Relaxed surfaces of Cs2MgSnTe4 (C2/c)

Miller indices refer to the conventional cell with roughly a = 12.4 Å, b = 12.4 Å, c = 18.2 Å, beta = 100.0°. A slab's termination, or an adsorbate's site, needn't be the most stable one. Unless it was free, the lattice is the bulk crystal's, which may come from another functional.

A (001) slab (8 Cs, 4 Mg, 4 Sn and 16 Te atoms), relaxed in r2SCAN+rVV10:
32
Lattice="8.7695 0 0 0.067 8.7693 0 0 0 31.7455" pbc="T T F"
Te 4.718 7.756 8.14
Te 4.856 3.322 8.227
Cs 0.131 3.311 8.964
Cs 8.784 7.827 9.164
Sn 4.501 5.567 9.752
Mg 4.381 1.123 9.957
Te 2.209 5.478 11.27
Te 2.089 1.302 11.398
Te 6.744 5.437 11.482
Te 6.667 1.273 11.594
Mg 2.346 7.795 12.836
Sn 6.664 7.75 13.083
Cs 4.336 3.375 13.885
Cs 0.136 3.248 13.973
Te 0.15 7.365 14.606
Te 4.461 7.582 14.7
Te 6.658 3.452 17.046
Te 2.198 3.669 17.14
Cs 2.213 7.786 17.772
Cs 6.782 7.659 17.86
Sn 4.454 3.284 18.663
Mg 8.772 3.239 18.909
Te 4.384 0.992 20.152
Te 0.193 0.962 20.348
Te 4.374 5.596 20.263
Te 0.14 5.556 20.476
Mg 6.671 1.142 21.789
Sn 6.617 5.466 21.993
Cs 2.335 3.207 22.581
Cs 2.217 7.723 22.782
Te 6.262 7.712 23.518
Te 6.401 3.277 23.605

A (11-1) slab (16 Cs, 8 Mg, 8 Sn and 32 Te atoms), relaxed in r2SCAN+rVV10:
64
Lattice="8.7695 0 0 -2.2148 18.8805 0 0 0 32.2039" pbc="T T F"
Cs 5.452 10.421 8.063
Te 1.473 9.845 8.195
Te -1.212 13.265 9.388
Te 3.328 13.489 9.384
Cs 5.503 1.069 9.783
Cs 1.079 1.034 9.922
Sn 1.083 11.867 9.929
Te 7.8 4.114 10.008
Te 3.176 4.11 10.309
Mg 5.565 5.456 10.466
Te 5.496 17.082 10.692
Te 1.056 17.152 10.844
Cs 1.068 7.375 11.104
Te 5.284 8.06 11.231
Mg -1.083 15.332 11.237
Sn 3.265 15.561 11.224
Cs 5.426 11.822 12.351
Te 1.261 10.968 12.55
Mg 7.698 3.599 12.713
Sn 3.337 3.446 12.979
Te 5.549 1.966 13.651
Te 1.086 2.078 13.781
Te 3.352 14.796 13.849
Sn 5.527 7.281 13.872
Te -1.258 14.711 13.873
Mg 1.016 13.298 14.07
Te 7.822 5.867 14.323
Te 3.222 5.771 14.507
Cs 5.543 17.772 14.713
Cs 1.001 17.714 14.87
Te 5.131 9.474 15.432
Cs 1.009 8.883 15.628
Cs 5.612 13.019 16.575
Te 1.491 12.428 16.772
Cs 5.621 4.188 17.334
Cs 1.079 4.13 17.491
Te 3.399 16.131 17.697
Te -1.2 16.035 17.881
Mg 5.606 8.603 18.134
Te 7.88 7.191 18.331
Sn 1.095 14.621 18.332
Te 7.75 0.944 18.423
Te 3.27 7.106 18.355
Te 3.288 1.056 18.553
Sn 3.285 18.455 19.225
Mg -1.076 18.303 19.49
Te 5.361 10.934 19.653
Cs 1.196 10.08 19.853
Sn 3.357 6.341 20.98
Mg 7.705 6.57 20.967
Te 1.337 13.842 20.973
Cs 5.553 14.527 21.1
Te 5.566 4.749 21.36
Te 1.126 4.819 21.512
Mg 1.057 16.446 21.738
Te 3.446 17.792 21.895
Te -1.178 17.788 22.196
Cs 7.757 1.988 22.282
Sn 5.539 10.034 22.275
Cs 3.334 1.952 22.421
Te 3.294 8.412 22.82
Te -0.936 8.637 22.816
Te 5.149 12.057 24.009
Cs 1.169 11.481 24.141

A (11-2) slab (16 Cs, 8 Mg, 8 Sn and 32 Te atoms), relaxed in r2SCAN+rVV10 with the first 26 atoms held:
64
Lattice="8.7695 0 0 -2.1478 23.3978 0 0 0 30.6359" pbc="T T F"
Mg 1.195 2.069 12.378
Cs 1.098 15.32 12.445
Te 3.284 11.989 12.478
Sn 1.175 21.703 12.664
Te 5.577 8.151 13.005
Te 1.14 8.36 13.112
Cs 7.819 5.675 14.828
Mg 5.674 15.884 14.833
Te 5.623 2.555 14.898
Cs 5.557 22.562 14.921
Te 1.015 2.489 15.03
Cs 3.284 5.69 14.995
Te 5.44 18.669 15.249
Te 1.383 21.902 15.387
Cs 5.687 11.484 15.641
Te -0.814 14.685 15.606
Te 3.348 14.619 15.738
Cs 1.266 18.009 15.715
Mg 3.297 1.29 15.803
Cs 1.151 11.499 15.807
Te 7.83 8.814 17.524
Te 3.393 9.023 17.631
Sn 5.648 18.869 17.972
Cs 7.872 1.854 18.191
Te 5.687 5.185 18.158
Mg -0.994 15.105 18.258
Te 5.356 13.055 8.564
Mg 5.622 10.362 8.786
Te 7.86 8.934 8.852
Cs 1.137 12.181 8.934
Te 3.255 8.98 9.095
Cs 5.584 5.944 9.591
Cs 1.119 5.987 9.83
Te 7.76 3.374 11.13
Te 3.337 3.53 11.248
Sn 5.556 13.229 11.304
Cs 5.675 19.58 11.521
Te 3.437 22.905 11.451
Mg 7.727 9.368 11.574
Te -1.081 22.803 11.567
Sn 3.385 9.298 11.831
Te 1.564 19.129 11.896
Te 5.132 15.801 12.015
Sn 5.53 2.165 12.204
Te -0.921 12.06 12.261
Te 1.122 5.114 18.375
Sn 3.44 15.009 18.432
Te 3.839 1.373 18.621
Te 5.259 21.442 18.74
Sn 5.586 7.875 18.805
Mg 1.243 7.806 19.062
Te -0.866 17.769 19.069
Cs 1.147 20.991 19.115
Te 3.386 17.666 19.185
Sn 3.414 3.945 19.332
Te 5.634 13.644 19.388
Te 1.211 13.8 19.506
Cs -0.918 11.187 20.806
Cs 3.386 11.23 21.044
Te 5.715 8.194 21.541
Cs 7.833 4.993 21.702
Te 1.111 8.24 21.784
Mg 3.349 6.811 21.85
Te 3.614 4.118 22.072

A (100) slab (16 Cs, 8 Mg, 8 Sn and 32 Te atoms), relaxed in r2SCAN+rVV10 with the first 20 atoms held:
64
Lattice="12.3545 0 0 0 18.0137 0 0 0 29.2467" pbc="T T F"
Mg 3.894 3.959 12.766
Mg 8.461 12.966 12.766
Sn 0.805 6.937 13.375
Sn 11.55 15.944 13.375
Cs 11.685 2.642 14.235
Cs 0.67 11.649 14.235
Te 5.112 1.9 14.315
Te 7.242 10.907 14.315
Te 8.532 4.947 14.483
Te 3.822 13.953 14.483
Te 2.355 5.171 14.764
Te 9.999 14.178 14.764
Te 11.29 8.217 14.932
Te 1.065 17.224 14.932
Cs 5.507 7.476 15.012
Cs 6.847 16.482 15.012
Sn 6.982 3.181 15.872
Sn 5.372 12.188 15.872
Mg 10.071 6.158 16.481
Mg 2.283 15.165 16.481
Te 2.144 5.832 8.222
Te 10.21 14.839 8.222
Te 10.92 3.024 8.408
Te 1.434 12.031 8.408
Cs 12.066 8.727 8.96
Cs 0.288 17.733 8.96
Sn 0.619 4.117 9.72
Sn 11.735 13.123 9.72
Mg 3.398 6.728 10.46
Mg 8.957 15.735 10.46
Cs 8.127 2.994 11.119
Cs 4.227 12.001 11.119
Te 2.12 2.362 11.261
Te 10.234 11.369 11.261
Te 5.612 5.716 11.519
Te 6.743 14.723 11.519
Te 11.455 5.627 11.583
Te 0.899 14.633 11.583
Te 2.267 8.801 11.977
Te 10.088 17.808 11.977
Cs 8.537 8.07 12.108
Cs 3.817 17.077 12.108
Cs 2.36 2.047 17.139
Cs 9.995 11.054 17.139
Te 8.444 1.317 17.269
Te 3.911 10.323 17.269
Te 11.789 4.402 17.728
Te 5.278 4.491 17.663
Te 0.565 13.408 17.728
Te 7.077 13.498 17.663
Te 8.298 7.755 17.986
Te 4.057 16.762 17.986
Cs 1.95 7.124 18.127
Cs 10.404 16.131 18.127
Mg 9.575 3.389 18.787
Mg 2.779 12.396 18.787
Sn 6.796 6.001 19.527
Sn 5.558 15.008 19.527
Cs 5.889 1.391 20.287
Cs 6.465 10.398 20.287
Te 4.743 7.094 20.838
Te 7.611 16.101 20.838
Te 8.322 4.286 21.025
Te 4.033 13.293 21.025
